Relaxed structures from a DFT study of these cases:
- a single Ir adatom on Mo(110)
- a 2-atom Ir cluster on Mo(110)
- a 3-atom Ir cluster on Mo(110)
- a 4-atom Ir cluster on Mo(110)
- a 5-atom Ir cluster on Mo(110)
- a 6-atom Ir cluster on Mo(110)

They can include metastable forms and reference structures, such as a clean host or a free molecule. Learned potentials proposed many of the starting structures, and made any amorphous part.

A slab (IrMo96), relaxed in r2SCAN+rVV10 with the first 48 atoms held:
97
Lattice="10.8887 -7.6995 0 7.2591 10.266 0 0 0 25.2" pbc="T T F"
Mo 7.259 -5.133 2
Mo 9.981 -5.133 2
Mo 3.63 -2.566 2
Mo 6.352 -2.566 2
Mo 9.074 -2.566 2
Mo 11.796 -2.566 2
Mo 0 0 2
Mo 2.722 0 2
Mo 5.444 0 2
Mo 8.166 0 2
Mo 10.889 0 2
Mo 13.611 0 2
Mo 1.815 2.566 2
Mo 4.537 2.566 2
Mo 7.259 2.566 2
Mo 9.981 2.566 2
Mo 12.704 2.566 2
Mo 15.426 2.566 2
Mo 3.63 5.133 2
Mo 6.352 5.133 2
Mo 9.074 5.133 2
Mo 11.796 5.133 2
Mo 5.444 7.7 2
Mo 8.166 7.7 2
Mo 9.074 -6.416 4.223
Mo 5.444 -3.85 4.223
Mo 8.166 -3.85 4.223
Mo 10.889 -3.85 4.223
Mo 1.815 -1.283 4.223
Mo 4.537 -1.283 4.223
Mo 7.259 -1.283 4.223
Mo 9.981 -1.283 4.223
Mo 12.704 -1.283 4.223
Mo 0.907 1.283 4.223
Mo 3.63 1.283 4.223
Mo 6.352 1.283 4.223
Mo 9.074 1.283 4.223
Mo 11.796 1.283 4.223
Mo 14.518 1.283 4.223
Mo 2.722 3.85 4.223
Mo 5.444 3.85 4.223
Mo 8.166 3.85 4.223
Mo 10.889 3.85 4.223
Mo 13.611 3.85 4.223
Mo 4.537 6.416 4.223
Mo 7.259 6.416 4.223
Mo 9.981 6.416 4.223
Mo 6.352 8.983 4.223
Mo 9.979 2.563 6.45
Mo 3.645 5.155 6.421
Mo 7.243 10.244 6.421
Mo 7.265 -5.13 6.459
Mo 9.986 -5.14 6.463
Mo 3.631 -2.56 6.459
Mo 6.354 -2.564 6.465
Mo 9.083 -2.573 6.459
Mo 11.804 -2.568 6.463
Mo 2.714 0.002 6.463
Mo 5.435 0.006 6.459
Mo 8.164 -0.003 6.465
Mo 10.888 -0.007 6.459
Mo 13.609 0.006 6.456
Mo 1.815 2.566 6.47
Mo 4.533 2.574 6.463
Mo 7.253 2.563 6.459
Mo 12.698 2.571 6.455
Mo 15.419 2.566 6.456
Mo 6.358 5.133 6.456
Mo 9.08 5.129 6.455
Mo 11.798 5.136 6.45
Mo 5.444 7.699 6.45
Mo 8.168 7.694 6.456
Mo 8.194 -3.854 8.595
Mo 4.523 -1.259 8.595
Mo 7.259 -1.283 8.59
Mo 9.995 -1.308 8.595
Mo 12.716 -1.278 8.589
Mo 0.854 1.208 8.642
Mo 6.324 1.288 8.595
Mo 9.075 1.285 8.594
Mo 11.774 1.294 8.589
Mo 14.518 1.284 8.586
Mo 8.184 3.833 8.589
Mo 10.889 3.85 8.593
Mo 16.332 3.836 8.589
Mo 2.776 3.925 8.642
Mo 5.445 3.864 8.589
Mo 13.593 3.867 8.589
Mo 4.542 6.424 8.571
Mo 7.26 6.416 8.586
Mo 10.003 6.405 8.589
Mo 12.702 6.414 8.595
Mo 6.347 8.976 8.571
Mo 9.061 8.977 8.589
Mo 10.903 -3.86 8.662
Mo 3.615 1.293 8.662
Ir 1.816 2.566 10.399

A slab (IrMo96), relaxed in RPBE with the first 48 atoms held:
97
Lattice="10.9981 -7.7769 0 7.3321 10.3691 0 0 0 25.4533" pbc="T T F"
Mo 7.332 -5.185 2.02
Mo 10.081 -5.185 2.02
Mo 3.667 -2.592 2.02
Mo 6.416 -2.592 2.02
Mo 9.165 -2.592 2.02
Mo 11.915 -2.592 2.02
Mo 0 0 2.02
Mo 2.749 0 2.02
Mo 5.499 0 2.02
Mo 8.248 0 2.02
Mo 10.998 0 2.02
Mo 13.748 0 2.02
Mo 1.833 2.592 2.02
Mo 4.583 2.592 2.02
Mo 7.332 2.592 2.02
Mo 10.081 2.592 2.02
Mo 12.832 2.592 2.02
Mo 15.581 2.592 2.02
Mo 3.667 5.185 2.02
Mo 6.416 5.185 2.02
Mo 9.165 5.185 2.02
Mo 11.915 5.185 2.02
Mo 5.499 7.777 2.02
Mo 8.248 7.777 2.02
Mo 9.165 -6.481 4.265
Mo 5.499 -3.889 4.265
Mo 8.248 -3.889 4.265
Mo 10.998 -3.889 4.265
Mo 1.833 -1.296 4.265
Mo 4.583 -1.296 4.265
Mo 7.332 -1.296 4.265
Mo 10.081 -1.296 4.265
Mo 12.832 -1.296 4.265
Mo 0.916 1.296 4.265
Mo 3.667 1.296 4.265
Mo 6.416 1.296 4.265
Mo 9.165 1.296 4.265
Mo 11.915 1.296 4.265
Mo 14.664 1.296 4.265
Mo 2.749 3.889 4.265
Mo 5.499 3.889 4.265
Mo 8.248 3.889 4.265
Mo 10.998 3.889 4.265
Mo 13.748 3.889 4.265
Mo 4.583 6.48 4.265
Mo 7.332 6.48 4.265
Mo 10.081 6.48 4.265
Mo 6.416 9.073 4.265
Mo 7.339 -5.181 6.52
Mo 10.087 -5.193 6.526
Mo 3.667 -2.585 6.52
Mo 6.418 -2.589 6.527
Mo 9.175 -2.599 6.521
Mo 11.925 -2.595 6.526
Mo 2.74 0.003 6.526
Mo 5.49 0.007 6.521
Mo 8.246 -0.003 6.527
Mo 10.997 -0.007 6.52
Mo 13.747 0.006 6.519
Mo 1.833 2.592 6.536
Mo 4.577 2.601 6.526
Mo 7.325 2.589 6.52
Mo 10.079 2.588 6.513
Mo 12.826 2.596 6.517
Mo 15.575 2.591 6.519
Mo 3.683 5.208 6.483
Mo 6.421 5.186 6.519
Mo 9.17 5.181 6.516
Mo 11.917 5.188 6.513
Mo 5.499 7.777 6.517
Mo 8.249 7.771 6.519
Mo 7.316 10.346 6.483
Mo 8.277 -3.893 8.666
Mo 11.011 -3.898 8.736
Mo 4.569 -1.271 8.666
Mo 7.332 -1.296 8.664
Mo 10.095 -1.322 8.666
Mo 12.845 -1.289 8.663
Mo 0.864 1.222 8.724
Mo 3.653 1.305 8.736
Mo 6.387 1.301 8.666
Mo 9.166 1.298 8.669
Mo 11.892 1.308 8.661
Mo 14.665 1.296 8.661
Mo 5.501 3.904 8.663
Mo 8.268 3.871 8.661
Mo 10.998 3.888 8.667
Mo 13.729 3.906 8.661
Mo 16.495 3.873 8.663
Mo 2.802 3.963 8.723
Mo 4.588 6.488 8.65
Mo 7.331 6.481 8.661
Mo 10.104 6.469 8.661
Mo 12.83 6.479 8.669
Mo 6.41 9.066 8.65
Mo 9.151 9.066 8.663
Ir 1.834 2.592 10.509

A slab (IrMo96), relaxed in PBEsol with the first 48 atoms held:
97
Lattice="10.8412 -7.6659 0 7.2275 10.2212 0 0 0 25.0901" pbc="T T F"
Mo 7.227 -5.111 1.991
Mo 9.938 -5.111 1.991
Mo 3.614 -2.555 1.991
Mo 6.324 -2.555 1.991
Mo 9.034 -2.555 1.991
Mo 11.745 -2.555 1.991
Mo 0 0 1.991
Mo 2.71 0 1.991
Mo 5.42 0 1.991
Mo 8.13 0 1.991
Mo 10.841 0 1.991
Mo 13.552 0 1.991
Mo 1.807 2.555 1.991
Mo 4.517 2.555 1.991
Mo 7.227 2.555 1.991
Mo 9.937 2.555 1.991
Mo 12.649 2.555 1.991
Mo 15.359 2.555 1.991
Mo 3.614 5.111 1.991
Mo 6.324 5.111 1.991
Mo 9.035 5.111 1.991
Mo 11.745 5.111 1.991
Mo 5.42 7.666 1.991
Mo 8.13 7.666 1.991
Mo 9.034 -6.388 4.205
Mo 5.42 -3.833 4.205
Mo 8.13 -3.833 4.205
Mo 10.841 -3.833 4.205
Mo 1.807 -1.277 4.205
Mo 4.517 -1.277 4.205
Mo 7.227 -1.278 4.205
Mo 9.938 -1.278 4.205
Mo 12.649 -1.277 4.205
Mo 0.903 1.277 4.205
Mo 3.614 1.277 4.205
Mo 6.324 1.277 4.205
Mo 9.034 1.277 4.205
Mo 11.745 1.277 4.205
Mo 14.455 1.277 4.205
Mo 2.71 3.833 4.205
Mo 5.42 3.833 4.205
Mo 8.13 3.833 4.205
Mo 10.841 3.833 4.205
Mo 13.552 3.833 4.205
Mo 4.517 6.388 4.205
Mo 7.227 6.388 4.205
Mo 9.938 6.388 4.205
Mo 6.324 8.944 4.205
Mo 7.234 -5.107 6.423
Mo 9.943 -5.118 6.428
Mo 6.326 -2.552 6.429
Mo 9.043 -2.562 6.424
Mo 11.753 -2.557 6.428
Mo 3.615 -2.548 6.423
Mo 2.701 0.002 6.428
Mo 5.412 0.006 6.424
Mo 8.129 -0.003 6.429
Mo 10.84 -0.007 6.423
Mo 13.551 0.006 6.423
Mo 1.807 2.555 6.441
Mo 4.512 2.563 6.428
Mo 7.221 2.552 6.422
Mo 9.935 2.552 6.416
Mo 12.643 2.559 6.419
Mo 15.353 2.554 6.422
Mo 3.629 5.132 6.388
Mo 6.33 5.112 6.423
Mo 9.039 5.107 6.419
Mo 11.747 5.114 6.416
Mo 5.421 7.666 6.419
Mo 8.132 7.66 6.422
Mo 7.212 10.2 6.388
Mo 5.42 -3.834 8.545
Mo 8.158 -3.837 8.543
Mo 4.504 -1.254 8.543
Mo 7.227 -1.278 8.542
Mo 9.951 -1.301 8.543
Mo 12.658 -1.264 8.543
Mo 6.297 1.282 8.543
Mo 9.035 1.278 8.545
Mo 11.723 1.29 8.537
Mo 14.454 1.278 8.539
Mo 5.43 3.847 8.543
Mo 8.149 3.817 8.537
Mo 10.841 3.833 8.544
Mo 13.533 3.849 8.537
Mo 16.252 3.819 8.543
Mo 4.523 6.397 8.528
Mo 7.228 6.388 8.539
Mo 9.959 6.376 8.537
Mo 6.318 8.935 8.528
Mo 9.025 8.93 8.543
Mo 10.862 -3.848 8.61
Mo 0.843 1.192 8.592
Mo 3.593 1.293 8.611
Mo 2.771 3.919 8.592
Ir 1.807 2.555 10.333

A slab (Ir2Mo96), relaxed in r2SCAN+rVV10 with the first 48 atoms held:
98
Lattice="10.8887 -7.6995 0 7.2591 10.266 0 0 0 25.2" pbc="T T F"
Mo 7.259 -5.133 2
Mo 9.981 -5.133 2
Mo 3.63 -2.566 2
Mo 6.352 -2.566 2
Mo 9.074 -2.566 2
Mo 11.796 -2.566 2
Mo 0 0 2
Mo 2.722 0 2
Mo 5.444 0 2
Mo 8.166 0 2
Mo 10.889 0 2
Mo 13.611 0 2
Mo 1.815 2.566 2
Mo 4.537 2.566 2
Mo 7.259 2.566 2
Mo 9.981 2.566 2
Mo 12.704 2.566 2
Mo 15.426 2.566 2
Mo 3.63 5.133 2
Mo 6.352 5.133 2
Mo 9.074 5.133 2
Mo 11.796 5.133 2
Mo 5.444 7.7 2
Mo 8.166 7.7 2
Mo 9.074 -6.416 4.223
Mo 5.444 -3.85 4.223
Mo 8.166 -3.85 4.223
Mo 10.889 -3.85 4.223
Mo 1.815 -1.283 4.223
Mo 4.537 -1.283 4.223
Mo 7.259 -1.283 4.223
Mo 9.981 -1.283 4.223
Mo 12.704 -1.283 4.223
Mo 0.907 1.283 4.223
Mo 3.63 1.283 4.223
Mo 6.352 1.283 4.223
Mo 9.074 1.283 4.223
Mo 11.796 1.283 4.223
Mo 14.518 1.283 4.223
Mo 2.722 3.85 4.223
Mo 5.444 3.85 4.223
Mo 8.166 3.85 4.223
Mo 10.889 3.85 4.223
Mo 13.611 3.85 4.223
Mo 4.537 6.416 4.223
Mo 7.259 6.416 4.223
Mo 9.981 6.416 4.223
Mo 6.352 8.983 4.223
Mo 9.978 -5.142 6.45
Mo 9.076 -2.575 6.446
Mo 11.794 -2.558 6.446
Mo 3.636 -2.538 6.426
Mo 2.735 0.03 6.419
Mo 5.449 0 6.449
Mo 10.892 0.009 6.45
Mo 7.246 2.537 6.419
Mo 4.532 2.566 6.449
Mo 6.346 5.104 6.426
Mo 12.694 -5.121 6.453
Mo 6.355 -2.57 6.455
Mo 14.515 -2.563 6.455
Mo 8.176 -0.011 6.453
Mo 13.619 0.007 6.462
Mo 9.973 2.575 6.464
Mo 12.692 2.577 6.472
Mo 15.437 2.556 6.472
Mo 9.07 5.128 6.473
Mo 11.788 5.145 6.459
Mo 14.51 5.126 6.462
Mo 5.452 7.688 6.458
Mo 8.17 7.704 6.473
Mo 7.267 10.257 6.464
Mo 11.78 -6.394 8.593
Mo 8.181 -3.866 8.587
Mo 5.43 -3.837 8.59
Mo 10.87 -3.837 8.585
Mo 13.598 -3.835 8.586
Mo 4.557 -1.262 8.565
Mo 7.272 -1.298 8.586
Mo 10 -1.296 8.586
Mo 12.689 -1.267 8.587
Mo 1.879 -1.157 8.634
Mo 3.633 1.304 8.569
Mo 6.348 1.262 8.569
Mo 9.09 1.26 8.593
Mo 11.786 1.297 8.588
Mo 14.558 1.281 8.59
Mo 8.103 3.724 8.634
Mo 5.425 3.829 8.565
Mo 16.343 3.836 8.588
Mo 13.572 3.852 8.59
Mo 4.551 6.404 8.59
Mo 10.838 3.922 8.695
Mo 7.205 6.306 8.654
Mo 10.036 6.527 8.654
Mo 6.401 8.91 8.696
Ir 9.002 5.088 10.402
Ir 8.234 7.748 10.403

A slab (Ir2Mo96, net moment 1.4 μB), relaxed in r2SCAN+rVV10 with the first 48 atoms held:
98
Lattice="10.8887 -7.6995 0 7.2591 10.266 0 0 0 25.2" pbc="T T F"
Mo 7.259 -5.133 2
Mo 9.981 -5.133 2
Mo 3.63 -2.566 2
Mo 6.352 -2.566 2
Mo 9.074 -2.566 2
Mo 11.796 -2.566 2
Mo 0 0 2
Mo 2.722 0 2
Mo 5.444 0 2
Mo 8.166 0 2
Mo 10.889 0 2
Mo 13.611 0 2
Mo 1.815 2.566 2
Mo 4.537 2.566 2
Mo 7.259 2.566 2
Mo 9.981 2.566 2
Mo 12.704 2.566 2
Mo 15.426 2.566 2
Mo 3.63 5.133 2
Mo 6.352 5.133 2
Mo 9.074 5.133 2
Mo 11.796 5.133 2
Mo 5.444 7.7 2
Mo 8.166 7.7 2
Mo 9.074 -6.416 4.223
Mo 5.444 -3.85 4.223
Mo 8.166 -3.85 4.223
Mo 10.889 -3.85 4.223
Mo 1.815 -1.283 4.223
Mo 4.537 -1.283 4.223
Mo 7.259 -1.283 4.223
Mo 9.981 -1.283 4.223
Mo 12.704 -1.283 4.223
Mo 0.907 1.283 4.223
Mo 3.63 1.283 4.223
Mo 6.352 1.283 4.223
Mo 9.074 1.283 4.223
Mo 11.796 1.283 4.223
Mo 14.518 1.283 4.223
Mo 2.722 3.85 4.223
Mo 5.444 3.85 4.223
Mo 8.166 3.85 4.223
Mo 10.889 3.85 4.223
Mo 13.611 3.85 4.223
Mo 4.537 6.416 4.223
Mo 7.259 6.416 4.223
Mo 9.981 6.416 4.223
Mo 6.352 8.983 4.223
Mo 10 -5.106 6.419
Mo 5.442 -0.004 6.448
Mo 13.592 -0.027 6.419
Mo 7.262 2.571 6.448
Mo 10.886 -7.694 6.461
Mo 7.265 -5.134 6.461
Mo 6.35 -2.572 6.452
Mo 9.069 -2.56 6.457
Mo 11.796 -2.567 6.458
Mo 2.718 -0.004 6.452
Mo 8.162 0.003 6.451
Mo 10.882 0.002 6.458
Mo 16.327 0 6.461
Mo 1.822 2.564 6.457
Mo 4.541 2.564 6.451
Mo 9.986 2.57 6.452
Mo 12.706 2.561 6.461
Mo 15.426 2.567 6.464
Mo 3.634 5.127 6.458
Mo 6.353 5.138 6.452
Mo 9.075 5.134 6.46
Mo 11.803 5.128 6.455
Mo 8.16 7.704 6.454
Mo 10.888 7.698 6.46
Mo 9.121 -6.348 8.614
Mo 8.167 -3.829 8.588
Mo 10.898 -3.837 8.567
Mo 4.537 -1.284 8.587
Mo 7.242 -1.273 8.581
Mo 9.977 -1.28 8.588
Mo 12.694 -1.296 8.567
Mo 14.469 1.215 8.613
Mo 0.926 1.291 8.588
Mo 3.645 1.271 8.581
Mo 6.352 1.283 8.582
Mo 9.059 1.296 8.581
Mo 11.777 1.276 8.589
Mo 2.727 3.846 8.588
Mo 5.461 3.84 8.581
Mo 10.91 3.849 8.589
Mo 8.167 3.85 8.587
Mo 4.536 6.396 8.588
Mo 7.251 6.436 8.589
Mo 9.981 6.417 8.585
Mo 12.712 6.396 8.589
Mo 9.052 8.984 8.589
Mo 17.222 1.296 8.672
Mo 13.63 3.836 8.671
Ir 15.431 2.562 10.408
Ir 15.471 2.539 12.707

A slab (Ir2Mo96), relaxed in RPBE with the first 48 atoms held:
98
Lattice="10.9981 -7.7769 0 7.3321 10.3691 0 0 0 25.4533" pbc="T T F"
Mo 7.332 -5.185 2.02
Mo 10.081 -5.185 2.02
Mo 3.667 -2.592 2.02
Mo 6.416 -2.592 2.02
Mo 9.165 -2.592 2.02
Mo 11.915 -2.592 2.02
Mo 0 0 2.02
Mo 2.749 0 2.02
Mo 5.499 0 2.02
Mo 8.248 0 2.02
Mo 10.998 0 2.02
Mo 13.748 0 2.02
Mo 1.833 2.592 2.02
Mo 4.583 2.592 2.02
Mo 7.332 2.592 2.02
Mo 10.081 2.592 2.02
Mo 12.832 2.592 2.02
Mo 15.581 2.592 2.02
Mo 3.667 5.185 2.02
Mo 6.416 5.185 2.02
Mo 9.165 5.185 2.02
Mo 11.915 5.185 2.02
Mo 5.499 7.777 2.02
Mo 8.248 7.777 2.02
Mo 9.165 -6.481 4.265
Mo 5.499 -3.889 4.265
Mo 8.248 -3.889 4.265
Mo 10.998 -3.889 4.265
Mo 1.833 -1.296 4.265
Mo 4.583 -1.296 4.265
Mo 7.332 -1.296 4.265
Mo 10.081 -1.296 4.265
Mo 12.832 -1.296 4.265
Mo 0.916 1.296 4.265
Mo 3.667 1.296 4.265
Mo 6.416 1.296 4.265
Mo 9.165 1.296 4.265
Mo 11.915 1.296 4.265
Mo 14.664 1.296 4.265
Mo 2.749 3.889 4.265
Mo 5.499 3.889 4.265
Mo 8.248 3.889 4.265
Mo 10.998 3.889 4.265
Mo 13.748 3.889 4.265
Mo 4.583 6.48 4.265
Mo 7.332 6.48 4.265
Mo 10.081 6.48 4.265
Mo 6.416 9.073 4.265
Mo 10.078 -5.194 6.514
Mo 12.821 -5.172 6.516
Mo 3.67 -2.561 6.489
Mo 6.418 -2.596 6.519
Mo 9.167 -2.601 6.511
Mo 11.913 -2.583 6.511
Mo 14.662 -2.589 6.519
Mo 2.764 0.032 6.479
Mo 5.504 0 6.512
Mo 8.258 -0.013 6.517
Mo 11.002 0.01 6.515
Mo 13.758 0.007 6.528
Mo 4.577 2.592 6.512
Mo 7.318 2.561 6.479
Mo 10.072 2.602 6.529
Mo 12.818 2.604 6.538
Mo 15.594 2.58 6.538
Mo 6.411 5.153 6.489
Mo 9.16 5.179 6.544
Mo 11.903 5.199 6.526
Mo 14.654 5.178 6.528
Mo 5.511 7.762 6.526
Mo 8.254 7.782 6.544
Mo 7.341 10.359 6.53
Mo 4.6 -1.274 8.639
Mo 3.669 1.317 8.642
Mo 6.412 1.275 8.643
Mo 5.481 3.866 8.639
Mo 11.901 -6.456 8.669
Mo 5.482 -3.875 8.668
Mo 8.262 -3.904 8.663
Mo 10.98 -3.875 8.664
Mo 13.734 -3.874 8.662
Mo 7.346 -1.31 8.662
Mo 10.1 -1.309 8.664
Mo 12.818 -1.281 8.663
Mo 1.898 -1.165 8.721
Mo 9.179 1.271 8.669
Mo 11.904 1.31 8.664
Mo 14.705 1.293 8.666
Mo 8.183 3.757 8.721
Mo 13.707 3.892 8.666
Mo 16.507 3.875 8.664
Mo 7.282 6.364 8.747
Mo 4.6 6.467 8.668
Mo 10.132 6.598 8.747
Mo 10.946 3.962 8.775
Mo 6.467 9 8.775
Ir 9.105 5.124 10.515
Ir 8.307 7.84 10.515

A slab (Ir2Mo96), relaxed in PBEsol with the first 48 atoms held:
98
Lattice="10.8412 -7.6659 0 7.2275 10.2212 0 0 0 25.0901" pbc="T T F"
Mo 7.227 -5.111 1.991
Mo 9.938 -5.111 1.991
Mo 3.614 -2.555 1.991
Mo 6.324 -2.555 1.991
Mo 9.034 -2.555 1.991
Mo 11.745 -2.555 1.991
Mo 0 0 1.991
Mo 2.71 0 1.991
Mo 5.42 0 1.991
Mo 8.13 0 1.991
Mo 10.841 0 1.991
Mo 13.552 0 1.991
Mo 1.807 2.555 1.991
Mo 4.517 2.555 1.991
Mo 7.227 2.555 1.991
Mo 9.937 2.555 1.991
Mo 12.649 2.555 1.991
Mo 15.359 2.555 1.991
Mo 3.614 5.111 1.991
Mo 6.324 5.111 1.991
Mo 9.035 5.111 1.991
Mo 11.745 5.111 1.991
Mo 5.42 7.666 1.991
Mo 8.13 7.666 1.991
Mo 9.034 -6.388 4.205
Mo 5.42 -3.833 4.205
Mo 8.13 -3.833 4.205
Mo 10.841 -3.833 4.205
Mo 1.807 -1.277 4.205
Mo 4.517 -1.277 4.205
Mo 7.227 -1.278 4.205
Mo 9.938 -1.278 4.205
Mo 12.649 -1.277 4.205
Mo 0.903 1.277 4.205
Mo 3.614 1.277 4.205
Mo 6.324 1.277 4.205
Mo 9.034 1.277 4.205
Mo 11.745 1.277 4.205
Mo 14.455 1.277 4.205
Mo 2.71 3.833 4.205
Mo 5.42 3.833 4.205
Mo 8.13 3.833 4.205
Mo 10.841 3.833 4.205
Mo 13.552 3.833 4.205
Mo 4.517 6.388 4.205
Mo 7.227 6.388 4.205
Mo 9.938 6.388 4.205
Mo 6.324 8.944 4.205
Mo 9.934 -5.12 6.416
Mo 12.639 -5.098 6.419
Mo 6.326 -2.56 6.422
Mo 9.036 -2.564 6.413
Mo 14.453 -2.551 6.422
Mo 3.619 -2.527 6.393
Mo 11.743 -2.547 6.413
Mo 2.722 0.029 6.388
Mo 5.426 0 6.415
Mo 8.14 -0.013 6.42
Mo 10.846 0.01 6.416
Mo 13.562 0.007 6.429
Mo 7.216 2.527 6.388
Mo 15.37 2.544 6.439
Mo 4.512 2.555 6.415
Mo 9.93 2.564 6.431
Mo 12.636 2.567 6.439
Mo 6.319 5.082 6.393
Mo 9.029 5.106 6.448
Mo 11.734 5.123 6.43
Mo 14.445 5.103 6.429
Mo 5.432 7.654 6.43
Mo 8.136 7.671 6.448
Mo 7.235 10.212 6.431
Mo 11.729 -6.354 8.549
Mo 5.412 -3.821 8.549
Mo 8.141 -3.849 8.539
Mo 10.823 -3.821 8.54
Mo 13.536 -3.816 8.539
Mo 4.543 -1.254 8.52
Mo 7.244 -1.295 8.539
Mo 9.956 -1.29 8.54
Mo 12.638 -1.262 8.539
Mo 6.322 1.25 8.521
Mo 9.051 1.242 8.549
Mo 3.616 1.305 8.521
Mo 11.736 1.294 8.541
Mo 14.494 1.275 8.545
Mo 5.394 3.81 8.52
Mo 13.512 3.836 8.544
Mo 16.27 3.817 8.541
Mo 4.526 6.377 8.549
Mo 1.877 -1.129 8.594
Mo 8.061 3.684 8.596
Mo 10.78 3.906 8.649
Mo 7.176 6.256 8.613
Mo 9.989 6.521 8.613
Mo 6.385 8.87 8.649
Ir 8.963 5.073 10.344
Ir 8.202 7.707 10.344

A slab (Ir2Mo96, net moment 1.3 μB), relaxed in RPBE with the first 48 atoms held:
98
Lattice="10.9981 -7.7769 0 7.3321 10.3691 0 0 0 25.4533" pbc="T T F"
Mo 7.332 -5.185 2.02
Mo 10.081 -5.185 2.02
Mo 3.667 -2.592 2.02
Mo 6.416 -2.592 2.02
Mo 9.165 -2.592 2.02
Mo 11.915 -2.592 2.02
Mo 0 0 2.02
Mo 2.749 0 2.02
Mo 5.499 0 2.02
Mo 8.248 0 2.02
Mo 10.998 0 2.02
Mo 13.748 0 2.02
Mo 1.833 2.592 2.02
Mo 4.583 2.592 2.02
Mo 7.332 2.592 2.02
Mo 10.081 2.592 2.02
Mo 12.832 2.592 2.02
Mo 15.581 2.592 2.02
Mo 3.667 5.185 2.02
Mo 6.416 5.185 2.02
Mo 9.165 5.185 2.02
Mo 11.915 5.185 2.02
Mo 5.499 7.777 2.02
Mo 8.248 7.777 2.02
Mo 9.165 -6.481 4.265
Mo 5.499 -3.889 4.265
Mo 8.248 -3.889 4.265
Mo 10.998 -3.889 4.265
Mo 1.833 -1.296 4.265
Mo 4.583 -1.296 4.265
Mo 7.332 -1.296 4.265
Mo 10.081 -1.296 4.265
Mo 12.832 -1.296 4.265
Mo 0.916 1.296 4.265
Mo 3.667 1.296 4.265
Mo 6.416 1.296 4.265
Mo 9.165 1.296 4.265
Mo 11.915 1.296 4.265
Mo 14.664 1.296 4.265
Mo 2.749 3.889 4.265
Mo 5.499 3.889 4.265
Mo 8.248 3.889 4.265
Mo 10.998 3.889 4.265
Mo 13.748 3.889 4.265
Mo 4.583 6.48 4.265
Mo 7.332 6.48 4.265
Mo 10.081 6.48 4.265
Mo 6.416 9.073 4.265
Mo 10.994 -7.77 6.528
Mo 7.34 -5.186 6.528
Mo 10.099 -5.16 6.485
Mo 6.413 -2.599 6.518
Mo 9.161 -2.586 6.522
Mo 11.915 -2.592 6.522
Mo 2.744 -0.004 6.518
Mo 5.496 -0.005 6.515
Mo 8.244 0.003 6.518
Mo 10.991 0.002 6.522
Mo 13.73 -0.025 6.485
Mo 16.489 0.002 6.528
Mo 1.84 2.59 6.522
Mo 4.587 2.589 6.518
Mo 7.335 2.597 6.515
Mo 10.087 2.596 6.518
Mo 12.835 2.585 6.528
Mo 15.581 2.592 6.535
Mo 3.67 5.179 6.522
Mo 6.418 5.191 6.518
Mo 9.167 5.187 6.526
Mo 11.923 5.178 6.522
Mo 8.24 7.783 6.522
Mo 10.996 7.775 6.526
Mo 11.005 -3.878 8.644
Mo 12.824 -1.306 8.644
Mo 9.206 -6.422 8.709
Mo 8.252 -3.87 8.663
Mo 4.584 -1.294 8.665
Mo 7.318 -1.285 8.661
Mo 10.077 -1.293 8.664
Mo 14.623 1.238 8.709
Mo 0.933 1.305 8.662
Mo 3.681 1.287 8.661
Mo 6.416 1.296 8.662
Mo 9.15 1.306 8.661
Mo 11.899 1.287 8.663
Mo 2.754 3.885 8.664
Mo 5.513 3.877 8.661
Mo 8.247 3.886 8.665
Mo 11.02 3.887 8.666
Mo 4.579 6.463 8.663
Mo 7.324 6.5 8.666
Mo 10.081 6.481 8.662
Mo 12.84 6.461 8.666
Mo 9.143 9.075 8.666
Mo 17.394 1.31 8.754
Mo 13.769 3.873 8.753
Ir 15.586 2.589 10.541
Ir 15.611 2.565 12.874
